Relaxed structures: Y2NiZnSi2

Hydrostatic pressure was applied to Y2NiZnSi2. The atoms and the lattice relaxed at each pressure.

Y2NiZnSi2 (Pmm2), relaxed in AM05 (VASP):
{"group": "Pmm2", "cell": {"a": 3.935, "b": 4.002, "c": 6.988}, "sites": [["Ni", "1c", 0.5, 0, 0.3174], ["Si", "1c", 0.5, 0, 0.6411], ["Si", "1d", 0.5, 0.5, 0.1622], ["Y", "1a", 0, 0, 0.9975], ["Y", "1b", 0, 0.5, 0.4788], ["Zn", "1d", 0.5, 0.5, 0.8221]]}

Y2NiZnSi2 (Pmm2), relaxed in HSE06 (our DFT code):
{"group": "Pmm2", "cell": {"a": 4.009, "b": 4.054, "c": 7.015}, "sites": [["Ni", "1b", 0, 0.5, 0.6827], ["Si", "1b", 0, 0.5, 0.3615], ["Si", "1d", 0.5, 0.5, 0.8365], ["Y", "1a", 0, 0, 0.0012], ["Y", "1c", 0.5, 0, 0.5213], ["Zn", "1d", 0.5, 0.5, 0.1776]]}

Y2NiZnSi2 (Pmm2), relaxed in HSEsol (our DFT code):
{"group": "Pmm2", "cell": {"a": 3.979, "b": 4.012, "c": 6.959}, "sites": [["Ni", "1b", 0, 0.5, 0.6826], ["Si", "1b", 0, 0.5, 0.3611], ["Si", "1d", 0.5, 0.5, 0.8367], ["Y", "1a", 0, 0, 0.0016], ["Y", "1c", 0.5, 0, 0.5212], ["Zn", "1d", 0.5, 0.5, 0.1775]]}

Y2NiZnSi2 (Pmm2), at 2.5 GPa, relaxed in r2SCAN (our DFT code):
{"group": "Pmm2", "cell": {"a": 3.977, "b": 4.022, "c": 6.938}, "sites": [["Ni", "1b", 0, 0.5, 0.683], ["Si", "1b", 0, 0.5, 0.3593], ["Si", "1d", 0.5, 0.5, 0.837], ["Y", "1a", 0, 0, 0.0036], ["Y", "1c", 0.5, 0, 0.52], ["Zn", "1d", 0.5, 0.5, 0.1779]]}

Y2NiZnSi2 (Pmm2), at 2.5 GPa, relaxed in r2SCAN+rVV10 (our DFT code):
{"group": "Pmm2", "cell": {"a": 3.97, "b": 4.0, "c": 6.927}, "sites": [["Ni", "1b", 0, 0.5, 0.683], ["Si", "1b", 0, 0.5, 0.359], ["Si", "1d", 0.5, 0.5, 0.8372], ["Y", "1a", 0, 0, 0.0038], ["Y", "1c", 0.5, 0, 0.52], ["Zn", "1d", 0.5, 0.5, 0.1778]]}

Y2NiZnSi2 (Pmm2), at 2.5 GPa, relaxed in HSE06 (our DFT code):
{"group": "Pmm2", "cell": {"a": 3.986, "b": 3.998, "c": 6.974}, "sites": [["Ni", "1b", 0, 0.5, 0.6824], ["Si", "1b", 0, 0.5, 0.3605], ["Si", "1d", 0.5, 0.5, 0.8371], ["Y", "1a", 0, 0, 0.002], ["Y", "1c", 0.5, 0, 0.5212], ["Zn", "1d", 0.5, 0.5, 0.1775]]}

Y2NiZnSi2 (Pmm2), at 2.5 GPa, relaxed in HSEsol (our DFT code):
{"group": "Pmm2", "cell": {"a": 3.958, "b": 3.958, "c": 6.923}, "sites": [["Ni", "1b", 0, 0.5, 0.6823], ["Si", "1b", 0, 0.5, 0.3601], ["Si", "1d", 0.5, 0.5, 0.8373], ["Y", "1a", 0, 0, 0.0024], ["Y", "1c", 0.5, 0, 0.5212], ["Zn", "1d", 0.5, 0.5, 0.1775]]}

Y2NiZnSi2 (Pmm2), at 5 GPa, relaxed in r2SCAN (our DFT code):
{"group": "Pmm2", "cell": {"a": 3.957, "b": 3.972, "c": 6.904}, "sites": [["Ni", "1b", 0, 0.5, 0.6828], ["Si", "1b", 0, 0.5, 0.3586], ["Si", "1d", 0.5, 0.5, 0.8376], ["Y", "1a", 0, 0, 0.0041], ["Y", "1c", 0.5, 0, 0.5199], ["Zn", "1d", 0.5, 0.5, 0.1778]]}

Y2NiZnSi2 (Pmm2), at 5 GPa, relaxed in r2SCAN+rVV10 (our DFT code):
{"group": "Pmm2", "cell": {"a": 3.95, "b": 3.952, "c": 6.895}, "sites": [["Ni", "1c", 0.5, 0, 0.3173], ["Si", "1c", 0.5, 0, 0.6417], ["Si", "1d", 0.5, 0.5, 0.1622], ["Y", "1a", 0, 0, 0.9958], ["Y", "1b", 0, 0.5, 0.48], ["Zn", "1d", 0.5, 0.5, 0.8222]]}

Y2NiZnSi2 (Pmm2), at 5 GPa, relaxed in HSE06 (our DFT code):
{"group": "Pmm2", "cell": {"a": 3.947, "b": 3.966, "c": 6.939}, "sites": [["Ni", "1c", 0.5, 0, 0.318], ["Si", "1c", 0.5, 0, 0.6404], ["Si", "1d", 0.5, 0.5, 0.1623], ["Y", "1a", 0, 0, 0.9973], ["Y", "1b", 0, 0.5, 0.4787], ["Zn", "1d", 0.5, 0.5, 0.8225]]}

Y2NiZnSi2 (Pmm2), at 5 GPa, relaxed in HSEsol (our DFT code) (doubtful: the cell's symmetry or starting geometry may have kept it from a lower structure):
{"group": "Pmm2", "cell": {"a": 3.909, "b": 3.939, "c": 6.891}, "sites": [["Ni", "1c", 0.5, 0, 0.3181], ["Si", "1c", 0.5, 0, 0.6407], ["Si", "1d", 0.5, 0.5, 0.1621], ["Y", "1a", 0, 0, 0.997], ["Y", "1b", 0, 0.5, 0.4788], ["Zn", "1d", 0.5, 0.5, 0.8226]]}

Y2NiZnSi2 (Pmm2), at 7.5 GPa, relaxed in r2SCAN (our DFT code):
{"group": "Pmm2", "cell": {"a": 3.923, "b": 3.94, "c": 6.874}, "sites": [["Ni", "1c", 0.5, 0, 0.3175], ["Si", "1c", 0.5, 0, 0.642], ["Si", "1d", 0.5, 0.5, 0.1619], ["Y", "1a", 0, 0, 0.9956], ["Y", "1b", 0, 0.5, 0.48], ["Zn", "1d", 0.5, 0.5, 0.8222]]}

Y2NiZnSi2 (Pmm2), at 7.5 GPa, relaxed in r2SCAN+rVV10 (our DFT code):
{"group": "Pmm2", "cell": {"a": 3.896, "b": 3.937, "c": 6.87}, "sites": [["Ni", "1c", 0.5, 0, 0.3176], ["Si", "1c", 0.5, 0, 0.6424], ["Si", "1d", 0.5, 0.5, 0.1616], ["Y", "1a", 0, 0, 0.9954], ["Y", "1b", 0, 0.5, 0.48], ["Zn", "1d", 0.5, 0.5, 0.8221]]}

Y2NiZnSi2 (Pmm2), at 7.5 GPa, relaxed in HSE06 (our DFT code) (doubtful: the cell's symmetry or starting geometry may have kept it from a lower structure):
{"group": "Pmm2", "cell": {"a": 3.899, "b": 3.948, "c": 6.909}, "sites": [["Ni", "1c", 0.5, 0, 0.3183], ["Si", "1c", 0.5, 0, 0.6412], ["Si", "1d", 0.5, 0.5, 0.1617], ["Y", "1a", 0, 0, 0.9968], ["Y", "1b", 0, 0.5, 0.4787], ["Zn", "1d", 0.5, 0.5, 0.8225]]}

Y2NiZnSi2 (Pmm2), at 7.5 GPa, relaxed in HSEsol (our DFT code) (doubtful: the cell's symmetry or starting geometry may have kept it from a lower structure):
{"group": "Pmm2", "cell": {"a": 3.814, "b": 3.938, "c": 6.894}, "sites": [["Ni", "1c", 0.5, 0, 0.3189], ["Si", "1c", 0.5, 0, 0.6424], ["Si", "1d", 0.5, 0.5, 0.1606], ["Y", "1a", 0, 0, 0.9965], ["Y", "1b", 0, 0.5, 0.4786], ["Zn", "1d", 0.5, 0.5, 0.8223]]}

Y2NiZnSi2 (Pmm2), at 10 GPa, relaxed in r2SCAN (our DFT code) (doubtful: the cell's symmetry or starting geometry may have kept it from a lower structure):
{"group": "Pmm2", "cell": {"a": 3.697, "b": 4.002, "c": 6.943}, "sites": [["Ni", "1c", 0.5, 0, 0.3183], ["Si", "1c", 0.5, 0, 0.6438], ["Si", "1d", 0.5, 0.5, 0.1606], ["Y", "1a", 0, 0, 0.9966], ["Y", "1b", 0, 0.5, 0.4784], ["Zn", "1d", 0.5, 0.5, 0.8216]]}

Y2NiZnSi2 (Pmm2), at 10 GPa, relaxed in AM05 (VASP) (doubtful: it relaxed to a cell whose proportions differ from the given one's by over 8%):
{"group": "Pmm2", "cell": {"a": 3.459, "b": 4.044, "c": 7.02}, "sites": [["Ni", "1c", 0.5, 0, 0.3193], ["Si", "1c", 0.5, 0, 0.6451], ["Si", "1d", 0.5, 0.5, 0.16], ["Y", "1a", 0, 0, 0.9953], ["Y", "1b", 0, 0.5, 0.4785], ["Zn", "1d", 0.5, 0.5, 0.821]]}

Y2NiZnSi2 (Pmm2), at 10 GPa, relaxed in r2SCAN+rVV10 (our DFT code):
{"group": "Pmm2", "cell": {"a": 3.655, "b": 4.005, "c": 6.947}, "sites": [["Ni", "1c", 0.5, 0, 0.3185], ["Si", "1c", 0.5, 0, 0.6441], ["Si", "1d", 0.5, 0.5, 0.1604], ["Y", "1a", 0, 0, 0.9964], ["Y", "1b", 0, 0.5, 0.4784], ["Zn", "1d", 0.5, 0.5, 0.8215]]}

Y2NiZnSi2 (Pmm2), at 10 GPa, relaxed in HSE06 (our DFT code):
{"group": "Pmm2", "cell": {"a": 3.589, "b": 4.047, "c": 7.015}, "sites": [["Ni", "1c", 0.5, 0, 0.3186], ["Si", "1c", 0.5, 0, 0.6435], ["Si", "1d", 0.5, 0.5, 0.1606], ["Y", "1a", 0, 0, 0.998], ["Y", "1b", 0, 0.5, 0.4771], ["Zn", "1d", 0.5, 0.5, 0.8214]]}

Y2NiZnSi2 (Pmm2), at 10 GPa, relaxed in HSEsol (our DFT code):
{"group": "Pmm2", "cell": {"a": 3.533, "b": 4.029, "c": 6.984}, "sites": [["Ni", "1c", 0.5, 0, 0.3188], ["Si", "1c", 0.5, 0, 0.6437], ["Si", "1d", 0.5, 0.5, 0.1603], ["Y", "1a", 0, 0, 0.9978], ["Y", "1b", 0, 0.5, 0.4772], ["Zn", "1d", 0.5, 0.5, 0.8213]]}
